Relaxed structures: amorphous SiO2/HfO2 with an oxide layer of 50% Ba and 50% Eu

Each slab has the added oxide between SiO2 below and HfO2 above. Learned potentials melted, quenched and relaxed it. DFT then relaxed only its middle, for up to 12 steps.

A slab (Ba4Eu4Hf24O106Si24), relaxed in r2SCAN:
162
Lattice="10.5 0 0 0 10.5 0 0 0 30" pbc="T T F"
O 4.413 2.258 5.459
O 3.94 5.146 5.509
O 2.058 3.404 5.648
O 4.41 7.723 5.763
O 2.868 0.084 5.92
O 1.858 6.798 5.918
O 5.436 10.142 5.851
Si 3.628 3.621 5.993
O 9.622 7.086 5.967
O 7.02 7.79 6.125
Si 4.308 0.776 6.208
O 0.536 1.276 6.157
Si 3.434 6.524 6.245
O 0.703 9.109 6.338
Si 5.616 8.594 6.414
O 10.113 3.799 6.489
Si 0.883 2.815 6.577
O 7.891 5.193 6.598
Si 0.564 7.515 6.595
Si 8.194 6.815 6.719
Si 1.424 10.497 6.656
O 8.135 2.381 7.31
Si 8.693 3.921 7.262
O 3.928 3.719 7.582
O 4.317 1.161 7.8
O 3.536 6.479 7.855
O 5.439 8.671 8.031
O 1.507 2.741 8.093
O 0.491 7.145 8.191
O 1.609 0.13 8.278
O 6.822 0.281 8.328
O 8.406 7.182 8.299
Si 4.563 2.6 8.537
Si 7.302 1.797 8.594
O 6.127 2.892 8.634
O 8.848 4.271 8.823
Si 1.221 1.483 9.081
O 10.11 1.453 9.165
Si 9.74 7.282 9.238
Si 6.03 9.64 9.181
Si 3.784 6.546 9.429
O 5.355 6.135 9.749
O 3.354 8.049 9.737
O 4.656 10.257 9.931
O 4.014 2.737 10.035
O 10.074 8.631 10.116
O 7.859 1.692 10.159
Si 8.885 4.578 10.375
O 9.633 6.052 10.396
O 6.816 8.949 10.402
O 2.92 5.664 10.491
Si 9.438 1.687 10.599
O 1.716 1.808 10.553
Si 3.569 9.291 10.726
O 7.393 4.739 11.007
O 2.006 9.743 11.005
O 9.584 3.274 11.144
Si 6.025 5.633 11.144
Si 3.043 2.397 11.282
Si 0.387 9.461 11.344
O 9.969 0.433 11.517
Si 6.198 8.52 11.893
O 4.569 8.718 11.914
O 4.903 4.885 12.021
Si 3.257 5.209 12.045
O 6.533 6.915 11.986
O 2.607 3.699 12.139
O 3.711 1.287 12.223
O 0.33 8.628 12.681
O 7.03 9.163 13.069
Ba 9.028 6.91 13.236
O 2.789 6.083 13.285
Ba 7.219 1.11 13.49
Si 3.494 0.85 13.822
O 3.095 9.819 13.98
O 4.957 1.102 14.497
O 2.353 1.78 14.491
Eu 1.819 8.106 14.507
O 0.407 6.424 15.18
Ba 2.054 4.168 15.349
O 8.089 6.289 15.41
O 0.442 9.69 15.42
O 7.552 10.482 15.741
Ba 6.444 7.939 16.325
Eu 2.056 0.46 16.433
O 6.875 3.016 16.541
O 2.943 8.553 16.488
Hf 9.354 10.214 16.474
Hf 9.571 6.092 16.647
Eu 5.605 1.304 16.656
O 10.376 1.428 16.772
O 10.254 4.199 16.819
O 3.724 2.481 16.863
O 9.274 8.195 17.092
O 8.091 5.405 18.136
O 4.462 10.372 18.129
Hf 0.052 2.808 18.219
Hf 6.901 3.734 18.306
O 1.837 1.689 18.35
O 5.012 4.57 18.351
Hf 3.399 8.6 18.406
O 1.792 4.188 18.473
O 5.179 7.724 18.451
O 8.974 10.268 18.469
O 1.409 9.55 18.553
Hf 3.55 3.106 18.753
O 0.1 6.552 18.832
O 8.517 2.553 18.949
O 5.674 2.116 18.96
Hf 10 8.509 19.009
O 2.833 7.012 19.54
Eu 5.015 6.101 19.932
O 8.472 7.675 19.926
Hf 1.677 0.535 20.03
Hf 5.03 0.513 20.028
Hf 1.626 5.515 19.963
Hf 8.721 5.768 20.038
Hf 8.739 0.861 20.104
O 0.072 1.798 20.118
O 3.406 1.751 20.27
O 6.977 4.749 20.444
O 3.358 4.542 20.523
O 10.346 4.63 20.547
O 3.417 9.691 20.469
O 6.915 10.375 20.474
O 10.335 9.814 20.595
O 1.643 0.562 22.179
O 5.144 0.56 22.176
O 8.645 0.56 22.177
O 1.643 5.813 22.186
O 5.143 5.811 22.181
O 8.648 5.809 22.184
O 1.645 3.287 22.379
O 5.144 3.286 22.377
O 8.647 3.284 22.376
O 1.646 8.535 22.376
O 5.146 8.534 22.373
O 8.649 8.533 22.376
Hf 3.395 4.401 22.669
Hf 6.896 4.398 22.667
Hf 10.396 4.401 22.67
Hf 3.396 9.649 22.661
Hf 6.898 9.648 22.661
Hf 10.397 9.649 22.663
Hf 1.645 1.813 23.765
Hf 5.145 1.811 23.762
Hf 8.646 1.811 23.763
Hf 1.646 7.065 23.769
Hf 5.146 7.064 23.765
Hf 8.648 7.063 23.767
O 3.398 0.518 24.132
O 6.896 0.519 24.13
O 10.393 0.517 24.135
O 3.401 5.769 24.141
O 6.893 5.77 24.136
O 10.394 5.768 24.145
O 3.394 2.959 24.192
O 6.896 2.959 24.19
O 10.396 2.958 24.192
O 3.395 8.211 24.189
O 6.897 8.211 24.188
O 10.398 8.21 24.192

A slab (Ba4Eu4Hf24O106Si24), relaxed in r2SCAN:
162
Lattice="10.5 0 0 0 10.5 0 0 0 30" pbc="T T F"
O 0.461 9.756 5.48
O 0.655 1.933 5.585
O 9.621 7.134 5.675
O 3.019 0.403 5.912
O 9.746 4.379 5.979
Si 1.363 0.512 6.089
Si 9.87 8.713 6.173
O 8.379 9.39 6.163
Si 10.28 2.947 6.57
Si 9.252 5.818 6.623
O 5.738 10.232 6.592
O 7.651 5.815 7.028
O 3.642 8.702 7.031
Si 4.124 10.233 6.97
O 8.962 2.128 7.108
O 4.944 6.432 7.106
Si 7.14 9.61 7.22
O 2.16 6.698 7.569
O 0.056 8.493 7.626
O 1.25 0.537 7.705
Si 3.674 7.267 7.741
Si 6.43 6.566 7.821
O 0.745 3.134 7.885
O 6.796 8.162 7.884
O 10.139 5.967 7.979
Si 0.728 7.141 8.222
O 7.773 0.113 8.334
O 4.055 0.388 8.463
Si 8.644 1.46 8.56
Si 0.999 1.764 8.742
O 10.059 1.282 9.348
O 6.143 5.999 9.342
O 3.961 7.389 9.336
O 7.802 2.586 9.425
O 2.361 1.924 9.55
O 0.912 7.264 9.776
Si 3.393 0.677 9.938
Ba 2.525 4.631 9.892
Si 5.238 6.911 10.368
O 2.553 9.977 10.659
O 4.513 1.385 10.877
Si 8.05 3.14 10.954
O 6.272 8.019 10.961
O 0.942 3.48 11.055
O 9.075 4.359 11.142
O 9.002 7.564 11.067
Si 0.123 7.347 11.214
O 4.534 5.979 11.495
O 8.578 1.857 11.746
O 6.744 3.682 11.79
Si 7.701 8.274 11.783
O 0.538 5.929 11.851
O 8.094 9.84 11.901
O 0.173 0.293 12.016
Si 0.002 4.355 12.002
O 0.956 8.447 11.995
O 3.705 3.591 12.183
Si 1.699 10.116 12.174
Si 3.919 1.913 12.345
Si 9.134 0.505 12.369
O 2.441 1.239 12.355
Si 4.153 5.036 12.845
O 7.407 7.728 13.283
Si 6.882 4.066 13.38
O 4.755 1.588 13.636
O 10.494 4.025 13.554
O 3.06 5.735 13.747
O 2.061 9.643 13.696
O 5.44 4.71 13.791
O 7.974 5.198 13.752
O 9.061 0.738 13.988
O 9.831 7.091 14.109
O 7.222 2.747 14.238
Eu 1.525 7.435 14.169
Si 8.268 6.74 14.269
Ba 1.252 1.99 14.518
Si 8.337 1.841 15.017
Eu 5.326 0.543 15.555
O 9.448 2.727 15.692
O 4.068 9.325 15.787
O 8.014 6.733 15.85
Eu 9.667 4.899 16.035
O 7.56 0.91 16.06
O 1.153 8.338 16.134
Ba 9.325 9.326 16.18
Ba 3.774 4.33 16.4
O 1.103 5.693 16.477
O 1.144 0.714 16.595
O 4.089 1.838 16.608
Hf 2.464 9.659 16.773
O 5.896 0.331 18.21
O 9.43 5.525 18.159
O 9.714 0.218 18.326
Hf 0.971 6.707 18.291
O 2.691 8.223 18.337
O 2.572 2.94 18.44
O 9.853 2.896 18.364
O 5.95 2.985 18.393
O 2.914 5.698 18.377
O 6.073 5.654 18.367
O 9.666 7.998 18.39
O 2.72 0.313 18.471
Eu 7.858 1.583 18.485
O 6.173 8.118 18.503
Hf 0.862 1.501 18.602
Hf 4.376 1.625 18.721
Hf 7.852 6.806 18.781
Hf 4.503 6.853 18.95
O 0.871 5.388 19.813
Hf 9.649 4.176 19.903
Hf 9.671 9.423 19.932
Hf 6.113 9.585 19.918
Hf 2.625 4.243 19.974
Hf 6.152 4.225 19.959
Hf 2.607 9.493 20.045
O 7.864 0.028 20.077
O 0.89 0.156 20.162
O 7.897 5.386 20.159
O 4.395 0.165 20.257
O 4.442 5.414 20.325
O 0.952 8.107 20.335
O 0.902 2.897 20.418
O 4.349 2.889 20.399
O 7.908 2.913 20.361
O 7.971 8.04 20.396
O 4.355 8.146 20.442
O 2.648 4.008 22.063
O 6.15 4.009 22.063
O 9.651 4.007 22.066
O 2.651 9.259 22.061
O 6.154 9.26 22.06
O 9.653 9.26 22.059
O 2.65 1.481 22.256
O 6.152 1.484 22.257
O 9.65 1.48 22.259
O 2.651 6.732 22.259
O 6.149 6.731 22.258
O 9.648 6.732 22.26
Hf 0.9 2.595 22.547
Hf 4.401 2.596 22.545
Hf 7.902 2.597 22.549
Hf 0.9 7.845 22.543
Hf 4.4 7.847 22.544
Hf 7.898 7.845 22.546
Hf 2.65 0.01 23.645
Hf 6.151 0.01 23.645
Hf 9.65 0.007 23.647
Hf 2.65 5.259 23.648
Hf 6.148 5.259 23.648
Hf 9.649 5.259 23.649
O 0.9 3.964 24.02
O 4.399 3.963 24.018
O 7.901 3.965 24.02
O 0.9 9.214 24.014
O 4.402 9.215 24.015
O 7.901 9.214 24.017
O 0.901 1.155 24.073
O 4.4 1.155 24.07
O 7.9 1.156 24.075
O 0.9 6.405 24.071
O 4.4 6.405 24.072
O 7.896 6.405 24.074

A slab (Ba4Eu4Hf24O106Si24), relaxed in r2SCAN:
162
Lattice="10.5 0 0 0 10.5 0 0 0 30" pbc="T T F"
O 3.448 8.718 5.417
O 6.03 9.548 5.546
O 0.634 7.739 5.571
O 8.596 8.468 5.905
O 4.009 0.845 6.013
Si 2.166 7.961 6.142
Si 4.506 9.771 6.128
O 7.993 0.663 6.178
O 9.42 3.087 6.296
Si 7.485 9.611 6.319
O 9.349 5.873 6.388
O 2.666 6.396 6.369
O 3.148 3.468 6.48
Si 9.773 7.464 6.461
O 10.472 0.589 6.562
Si 9.185 1.55 6.856
Si 3.411 1.947 7.075
Si 9.834 4.478 7.102
Si 2.521 4.906 7.077
O 0.948 4.583 7.25
O 1.863 9.152 7.257
Si 1.078 0.036 7.618
O 2.069 1.305 7.734
O 4.611 9.432 7.725
O 7.209 9.273 7.882
O 10.144 7.732 8.038
O 4.399 2.02 8.373
O 3.348 5.159 8.434
O 8.902 1.745 8.456
O 9.188 4.302 8.59
Si 5.838 8.989 8.68
O 0.243 10.16 8.958
O 5.655 7.423 9.068
Si 10.384 8.603 9.382
Si 9.185 2.973 9.525
Si 4.139 2.278 9.954
Si 3.305 4.96 10.023
O 5.875 9.848 10.026
O 1.133 7.974 10.22
O 4.391 3.81 10.336
O 9.071 8.451 10.349
O 2.617 1.898 10.393
O 0.039 2.602 10.359
O 8.106 3.443 10.638
O 1.876 4.429 10.568
O 3.918 6.276 10.648
Si 5.462 6.76 10.553
O 6.53 5.553 10.676
O 5.193 1.612 10.97
Si 1.489 2.906 11.016
Si 5.897 0.198 11.361
Si 7.776 4.86 11.443
O 8.97 6 11.484
Si 9.012 7.616 11.777
O 5.525 7.734 11.8
Si 1.409 7.95 11.837
O 7.211 0.623 12.127
O 2.247 9.324 12.181
O 2.052 6.658 12.449
O 10.404 8.107 12.517
O 1.53 2.746 12.63
O 4.896 10.15 12.559
O 7.88 8.102 12.789
O 7.485 4.331 12.928
Si 3.4 9.818 13.204
Eu 6.22 2.555 13.257
O 4.358 4.063 13.692
Hf 6.005 8.227 13.656
O 2.866 0.722 13.822
Ba 9.058 10.419 13.824
Si 1.788 1.937 14.061
Eu 3.342 6.232 14.102
O 3.891 8.594 14.148
O 0.375 1.529 14.621
O 5.632 6.554 14.565
O 7.631 1.812 14.726
Ba 9.365 3.827 14.931
O 7.017 9.277 15.06
O 2.501 2.983 15.174
Si 4.12 3.438 15.164
O 5.118 2.207 15.341
O 1.826 6.193 15.616
O 7.965 6.966 16.08
O 7.072 4.049 16.223
O 4.273 4.618 16.301
Hf 6.32 5.814 16.377
Si 7.304 8.485 16.474
Hf 6.881 1.968 16.634
Ba 10.47 7.72 16.983
O 5.864 7.915 16.984
Eu 1.937 4.706 17.13
O 10.127 4.767 17.081
O 8.778 1.813 17.237
O 8.348 9.215 17.425
O 5.834 0.5 17.529
O 3.352 2.772 18.538
O 6.07 5.697 18.459
O 5.991 2.821 18.581
O 3.466 6.003 18.596
O 0.542 9.978 18.577
Hf 10.026 1.206 18.657
O 0.607 2.899 18.704
O 0.96 6.118 18.696
O 3.457 9.842 18.66
Eu 4.646 7.96 18.84
Hf 4.521 1.046 18.931
Hf 9.886 4.841 19.043
Hf 4.56 4.348 19.081
O 8.759 6.539 19.296
O 8.473 1.175 19.873
O 8.259 4.124 20.003
Hf 7.124 5.931 20.203
Ba 8.501 9.089 20.173
Hf 1.901 9.733 20.159
Hf 7.108 2.49 20.278
Hf 1.935 2.701 20.291
Hf 2.06 6.299 20.326
O 3.006 1.015 20.43
O 3.067 8 20.431
O 3.103 4.411 20.509
O 6.132 7.689 20.504
O 5.69 1.046 20.607
O 0.531 1.005 20.672
O 5.783 4.369 20.722
O 0.549 4.503 20.732
O 0.572 8.01 20.739
O 1.77 6.169 22.349
O 1.767 2.68 22.354
O 7.017 2.67 22.355
O 7.019 6.173 22.352
O 1.769 9.672 22.353
O 7.02 9.666 22.354
O 4.492 2.67 22.547
O 9.74 2.675 22.545
O 4.494 6.17 22.545
O 9.743 6.172 22.542
O 4.494 9.669 22.545
O 9.745 9.675 22.547
Hf 0.358 0.925 22.837
Hf 5.608 0.919 22.838
Hf 0.36 4.424 22.835
Hf 5.609 4.421 22.837
Hf 0.36 7.921 22.833
Hf 5.612 7.919 22.838
Hf 3.023 2.671 23.936
Hf 8.274 2.672 23.938
Hf 3.025 6.169 23.933
Hf 8.277 6.17 23.935
Hf 3.025 9.668 23.935
Hf 8.275 9.67 23.936
O 1.731 0.927 24.307
O 6.98 0.921 24.308
O 1.732 4.427 24.311
O 6.983 4.424 24.308
O 1.733 7.921 24.305
O 6.984 7.921 24.311
O 4.171 0.918 24.36
O 9.421 0.923 24.363
O 4.174 4.42 24.361
O 9.424 4.422 24.361
O 4.173 7.919 24.361
O 9.425 7.92 24.357

A slab (Ba4Eu4Hf24O106Si24), relaxed in r2SCAN:
162
Lattice="10.5 0 0 0 10.5 0 0 0 29" pbc="T T F"
O 0.962 0.732 5.126
O 6.463 9.793 5.073
O 8.982 10.395 5.133
O 8.366 7.775 5.31
O 3.79 0.089 5.354
O 9.45 2.54 5.374
O 7.145 3.904 5.453
Si 9.97 1.032 5.734
O 9.337 5.275 5.683
Si 7.912 9.303 5.652
O 4.889 5.607 5.757
O 4.597 8.189 5.801
Si 5.062 9.721 5.911
Si 2.286 0.317 5.99
O 4.737 3.018 5.997
Si 8.681 3.822 6.021
Si 5.747 4.28 6.188
Si 9.066 6.73 6.365
Si 4.341 6.861 6.662
O 0.046 7.358 6.695
O 1.889 9.407 6.702
O 2.49 1.681 6.864
O 2.732 6.909 7.007
Si 3.699 2.698 7.186
O 9.979 0.842 7.35
Si 1.471 7.931 7.259
O 7.829 9.237 7.285
O 5.452 10.163 7.45
O 8.748 3.639 7.641
O 8.011 6.479 7.625
O 3.157 4.156 7.727
O 6.177 4.528 7.739
O 5.326 6.929 7.971
Si 6.609 5.971 8.346
Si 6.807 9.943 8.34
O 4.516 2.015 8.405
O 0.675 4.201 8.365
Si 9.413 0.816 8.843
O 1.18 8.083 8.836
O 7.738 0.715 8.854
Si 9.72 3.775 8.957
Si 2.146 4.109 9.005
O 9.726 2.212 9.563
O 6.463 9.091 9.635
O 2.331 2.677 9.71
O 10.1 10.109 9.659
Si 3.762 1.863 9.919
O 9.018 4.628 10.048
O 6.678 5.963 9.964
Si 0.379 8.751 10.049
O 2.413 5.291 10.099
Ba 6.971 2.995 10.343
O 3.513 0.417 10.493
O 9.725 7.8 10.688
O 4.667 2.704 10.958
O 4.375 8.523 11.098
Si 5.885 9.134 11.139
O 1.508 8.897 11.2
Si 6.867 6.287 11.552
Si 2.071 5.527 11.657
Si 2.94 8.495 11.823
O 0.501 5.804 11.893
O 6.671 7.894 11.935
Si 9.757 6.826 11.985
O 6.242 10.439 11.974
O 8.364 6.005 12.143
O 2.87 6.848 12.218
O 5.845 5.492 12.46
O 2.472 4.289 12.609
Ba 4.066 1.141 12.919
O 3.008 9.153 13.281
O 9.848 7.664 13.38
O 0.96 2.339 13.567
Eu 4.93 6.962 13.911
Ba 7.936 9.847 13.909
Si 1.839 3.639 13.963
O 10.496 10.484 14.172
Eu 1.092 8.565 14.496
Si 10.457 1.533 14.608
O 8.95 2.131 14.586
O 3.128 3.164 14.843
O 1.024 4.7 14.842
O 5.681 8.867 14.849
Ba 8.892 5.509 15.148
O 5.742 2.126 15.203
O 3.226 7.541 15.483
O 5.992 5.979 15.592
O 3.192 0.33 15.672
O 0.646 1.767 16.106
O 0.375 6.834 16.081
Hf 4.123 2.167 16.229
Hf 4.415 9.16 16.294
Eu 7.598 2.211 16.411
Eu 2.204 5.698 16.462
O 0.578 9.3 16.616
O 8.642 0.402 17.027
Hf 1.781 0.236 17.234
O 5.214 0.46 17.245
O 4.21 4.178 17.239
O 9.447 3.851 17.289
O 8.58 7.464 17.421
O 7.013 4.131 17.512
Hf 5.702 5.614 17.485
O 4.971 7.622 17.641
O 2.664 2.093 17.846
Hf 0.035 7.8 17.784
Hf 0.476 2.779 17.942
O 2.966 9.318 17.876
O 1.614 4.344 18.398
O 1.826 7.044 18.368
O 0.456 0.805 18.589
Hf 8.908 0.465 18.922
O 7.293 1.794 18.854
Hf 8.382 4.349 19.037
Hf 5.72 0.572 19.134
Hf 3.391 3.821 19.104
Hf 3.542 7.767 19.092
O 6.911 5.987 19.166
Hf 7.885 7.738 19.233
O 7.206 9.635 19.178
O 4.212 5.731 19.401
O 9.714 9.011 19.425
O 9.667 2.635 19.546
O 9.527 5.947 19.501
O 4.652 2.327 19.619
O 4.634 9.376 19.713
O 3.215 0.601 21.227
O 8.468 0.607 21.213
O 3.216 4.09 21.234
O 8.469 4.102 21.213
O 3.218 7.588 21.227
O 8.471 7.6 21.21
O 0.493 0.603 21.422
O 5.739 0.602 21.411
O 0.494 4.101 21.426
O 5.741 4.1 21.416
O 0.496 7.603 21.418
O 5.742 7.599 21.407
Hf 4.621 2.35 21.713
Hf 9.878 2.353 21.705
Hf 4.624 5.848 21.712
Hf 9.879 5.853 21.701
Hf 4.625 9.349 21.704
Hf 9.88 9.352 21.702
Hf 1.961 0.598 22.814
Hf 7.209 0.603 22.796
Hf 1.959 4.097 22.818
Hf 7.213 4.103 22.798
Hf 1.961 7.598 22.811
Hf 7.212 7.602 22.793
O 0.809 2.35 23.242
O 3.252 2.343 23.191
O 6.06 2.352 23.232
O 8.5 2.356 23.17
O 3.251 5.847 23.186
O 0.808 5.853 23.238
O 6.061 5.856 23.232
O 8.501 5.856 23.165
O 3.252 9.344 23.175
O 0.81 9.35 23.239
O 6.061 9.352 23.226
O 8.5 9.353 23.163

A slab (Ba4Eu4Hf24O106Si24), relaxed in r2SCAN:
162
Lattice="10.5 0 0 0 10.5 0 0 0 30" pbc="T T F"
O 3.967 4.629 5.388
O 3.258 1.998 5.624
O 1.226 3.705 5.68
O 4.621 7.228 5.721
Si 2.859 3.557 5.983
O 6.643 5.344 6.051
Si 5.016 5.669 6.135
O 9.304 4.615 6.431
O 6.356 9.007 6.386
O 3.869 9.921 6.44
O 9.648 1.973 6.452
O 8.404 7.239 6.489
O 8.76 9.915 6.613
Si 10.417 3.417 6.662
Si 4.815 8.59 6.655
Si 8.084 5.656 6.816
Si 3.644 0.997 6.87
Si 7.81 8.662 7.018
Si 8.967 0.831 7.401
O 5.014 1.647 7.459
O 2.965 3.715 7.595
O 4.716 5.544 7.713
O 2.458 1.23 8.013
O 7.546 1.38 7.959
O 0.539 3.223 8.181
O 4.599 8.04 8.185
O 8.011 5.58 8.445
O 2.336 6.853 8.369
Si 2.073 2.758 8.547
Si 6.07 1.26 8.606
Si 3.93 6.607 8.611
O 9.85 0.458 8.695
O 7.625 8.585 8.651
O 5.637 10.237 8.975
O 10.43 6.488 9.169
O 0.984 8.976 9.26
Si 1.27 7.404 9.503
Si 8.959 6.01 9.733
Si 6.517 9.083 9.757
O 5.913 2.236 9.881
Si 0.153 10.182 9.867
O 2.143 3.063 10.122
O 4.08 6.051 10.1
O 1.199 0.718 10.52
O 5.651 7.983 10.523
O 8.998 4.618 10.566
O 8.559 7.182 10.809
O 7.457 9.624 10.965
Si 1.245 2.173 11.139
O 1.846 7.479 11.075
Si 5.084 6.626 11.233
O 9.915 9.54 11.154
Si 6.019 2.205 11.487
O 10.246 2.591 11.583
Si 8.625 8.654 11.587
O 6.171 5.622 11.735
Si 8.929 3.586 11.793
O 7.531 2.696 11.867
O 5.605 0.698 11.998
O 4.799 3.091 12.163
O 3.325 9.649 12.152
Si 2.75 8.07 12.341
O 2.137 2.223 12.488
O 4.108 7.149 12.451
Si 4.519 10.444 12.958
Si 3.582 2.656 13.123
O 9.206 4.275 13.213
O 8.552 8.386 13.162
Ba 7.414 6.055 13.68
O 2.106 7.962 13.819
O 3.984 1.262 13.896
O 3.078 3.858 14.074
O 5.141 9.486 14.055
Ba 0.413 2.938 14.482
Ba 7.462 9.639 15.29
Eu 4.008 8.13 15.417
Si 3.301 4.377 15.63
O 3.894 5.865 15.642
Ba 0.477 6.976 15.638
O 6.315 1.468 15.839
O 6.151 7.418 15.777
O 9.323 1.467 15.879
O 7.467 4.275 15.937
O 2.406 1.251 16.216
O 4.419 3.362 16.221
O 1.815 4.352 16.307
Hf 4.356 1.273 16.493
Hf 7.767 2.468 16.594
O 2.066 8.637 16.689
Eu 0.578 0.144 16.833
O 9.537 8.85 16.836
Eu 5.902 5.616 16.882
O 4.863 9.811 17.01
O 0.339 1.717 18.37
O 4.065 7.28 18.408
O 7.411 9.848 18.38
O 4.239 1.878 18.47
O 7.165 2.095 18.497
Eu 1.845 3.389 18.468
O 4.234 4.634 18.517
O 0.41 7.149 18.5
O 7.209 7.382 18.542
O 7.111 4.735 18.698
Hf 2.162 8.301 18.654
Hf 9.033 8.508 18.721
Hf 5.556 8.839 18.699
O 10.463 4.434 19.007
O 0.737 9.716 18.961
Hf 5.673 3.426 19.215
O 3.472 9.659 19.313
Hf 7.466 0.702 20.009
Hf 0.194 0.831 20.124
Hf 0.466 5.893 20.087
Hf 3.904 5.936 20.094
Hf 7.173 6.099 20.145
Hf 3.972 0.798 20.185
O 2.234 4.819 20.18
O 9.093 9.941 20.189
O 5.721 10.124 20.223
O 2.119 1.726 20.508
O 9.068 6.991 20.46
O 2.194 7.312 20.528
O 9.07 1.943 20.635
O 5.593 7.354 20.552
O 5.646 2.041 20.672
O 5.569 4.791 20.685
O 0.367 0.818 22.242
O 3.872 0.819 22.247
O 7.369 0.821 22.245
O 0.37 6.068 22.243
O 3.872 6.069 22.245
O 7.365 6.069 22.247
O 0.371 3.344 22.438
O 3.873 3.346 22.438
O 7.366 3.347 22.44
O 0.37 8.596 22.438
O 3.873 8.595 22.439
O 7.368 8.597 22.437
Hf 2.122 2.23 22.726
Hf 5.62 2.228 22.73
Hf 9.119 2.23 22.727
Hf 2.12 7.481 22.724
Hf 5.62 7.479 22.728
Hf 9.119 7.481 22.727
Hf 0.371 4.816 23.826
Hf 3.872 4.815 23.829
Hf 7.369 4.815 23.831
Hf 0.371 10.068 23.827
Hf 3.873 10.065 23.83
Hf 7.371 10.066 23.829
O 2.116 0.861 24.2
O 5.624 0.859 24.205
O 9.122 0.86 24.202
O 2.117 6.109 24.196
O 5.62 6.108 24.203
O 9.122 6.107 24.197
O 2.123 3.667 24.253
O 5.618 3.665 24.261
O 9.119 3.666 24.253
O 2.123 8.92 24.251
O 5.621 8.916 24.256
O 9.119 8.918 24.253

A slab (Ba4Eu4Hf24O106Si24), relaxed in r2SCAN:
162
Lattice="10.5 0 0 0 10.5 0 0 0 30" pbc="T T F"
O 2.502 4.258 5.41
O 5.231 5.897 5.632
O 10.445 3.09 5.828
Si 3.899 4.96 6.059
O 7.493 2.953 6.253
O 7.966 6.501 6.288
Si 1.437 3.488 6.423
O 4.702 3.563 6.387
Si 9.06 3.06 6.768
Si 6.396 6.218 6.776
O 0.376 6.528 6.801
O 3.147 6.063 7.032
O 2.119 2.193 7.087
Si 6.14 3.351 7.136
Si 9.309 6.097 7.171
O 9.16 4.525 7.413
O 5.918 7.503 7.631
O 6.425 4.864 7.713
Si 1.668 5.991 7.722
O 9.197 1.808 7.802
O 1.319 4.409 7.782
O 5.834 2.175 8.206
O 5.696 10.062 8.37
O 3.481 0.656 8.451
Si 2.323 1.757 8.639
O 9.209 6.753 8.62
Si 6.169 8.598 8.791
Si 5.029 0.92 8.87
O 7.749 8.847 8.982
O 0.892 1.212 9.161
O 1.892 6.64 9.202
Si 9.854 1.72 9.284
O 2.974 2.851 9.662
Si 8.77 7.827 9.708
O 9.377 3.059 10.083
O 5.578 8.075 10.218
O 10.075 8.649 10.217
O 9.298 0.529 10.269
O 5.081 1.407 10.422
Si 1.592 6.458 10.777
Si 3.953 2.535 10.944
O 7.925 7.177 10.923
O 0.008 6.35 11.18
Si 10.05 9.943 11.201
O 4.572 3.917 11.498
O 2.088 5.05 11.487
Si 6.424 7.502 11.543
O 2.284 7.707 11.565
Si 8.986 2.883 11.69
O 1.11 10.068 11.797
O 5.913 6.03 12.005
O 3.266 1.705 12.093
O 7.567 2.404 12.219
O 10.193 2.01 12.28
O 9.131 4.421 12.39
O 9.145 9.549 12.527
Si 9.908 5.8 12.571
Si 4.964 4.953 12.705
Si 1.787 8.809 12.651
O 6.394 8.513 12.751
Ba 5.837 0.418 12.88
Si 2.224 5.045 13.128
Eu 1.515 1.861 13.338
O 3.635 5.84 13.325
O 8.939 6.823 13.404
O 0.582 8.136 13.492
O 0.707 5.559 13.62
Si 9.475 8.38 13.635
O 2.971 9.139 13.755
O 5.498 4.178 13.988
O 2.33 3.783 14.104
O 1.083 0.049 14.559
Ba 7.776 3.534 14.599
O 3.483 1.012 14.85
O 7.267 0.953 15.09
O 10.294 2.669 15.125
O 9.032 8.783 15.104
Si 2.587 10.21 15.051
Eu 9.731 0.585 15.57
Ba 4.247 3.119 16.038
Eu 0.508 4.485 15.985
Ba 3.897 7.312 16.031
O 6.296 9.049 16.192
Eu 7.666 7.244 16.284
Si 6.863 0.061 16.398
O 2.596 9.566 16.519
O 9.149 5.488 16.69
O 5.899 5.823 16.716
O 2.428 5.033 16.853
O 8.332 0.043 17.181
O 5.81 0.891 17.325
O 0.4 0.55 17.466
O 0.308 3.808 18.466
O 7.631 6.818 18.472
O 4.219 3.937 18.632
O 3.879 6.465 18.604
Hf 2.006 10.216 18.552
O 7.411 4.152 18.682
Hf 5.747 5.471 18.683
O 0.55 6.291 18.682
O 0.396 8.903 18.693
O 3.938 9.097 18.657
Hf 9.206 5.378 18.79
Hf 2.275 5.197 18.855
Hf 9.437 10.411 18.899
O 3.516 1.122 19.118
O 7.323 9.591 19.083
Hf 5.399 10.442 19.061
O 8.903 1.685 19.698
O 0.84 0.878 19.841
O 5.861 1.59 20.149
Hf 0.273 2.696 20.142
Hf 4.098 2.724 20.19
Hf 7.405 2.91 20.245
O 5.778 6.799 20.228
Hf 3.899 7.807 20.227
Hf 7.488 7.983 20.228
Hf 0.512 7.693 20.266
O 9.184 6.721 20.376
O 2.188 3.688 20.458
O 2.248 6.546 20.503
O 2.199 9.141 20.587
O 9.187 4.043 20.661
O 5.685 4.069 20.712
O 9.266 9.267 20.694
O 5.517 9.248 20.763
O 0.429 2.822 22.328
O 3.926 2.822 22.328
O 7.429 2.824 22.327
O 0.43 8.072 22.33
O 3.928 8.072 22.331
O 7.432 8.073 22.33
O 0.433 0.098 22.524
O 3.932 0.098 22.524
O 7.433 0.099 22.521
O 0.435 5.349 22.524
O 3.933 5.348 22.524
O 7.434 5.351 22.522
Hf 2.183 4.234 22.814
Hf 5.683 4.235 22.811
Hf 9.183 4.236 22.812
Hf 2.182 9.484 22.815
Hf 5.683 9.486 22.813
Hf 9.182 9.485 22.814
Hf 0.433 1.571 23.912
Hf 3.933 1.571 23.912
Hf 7.434 1.571 23.91
Hf 0.435 6.82 23.914
Hf 3.935 6.819 23.914
Hf 7.435 6.82 23.913
O 2.184 0.422 24.338
O 5.685 0.423 24.337
O 9.183 0.423 24.337
O 2.179 2.863 24.287
O 5.68 2.865 24.283
O 9.18 2.865 24.283
O 2.186 5.672 24.339
O 5.686 5.673 24.338
O 9.184 5.673 24.337
O 2.18 8.113 24.289
O 5.681 8.114 24.285
O 9.183 8.115 24.287
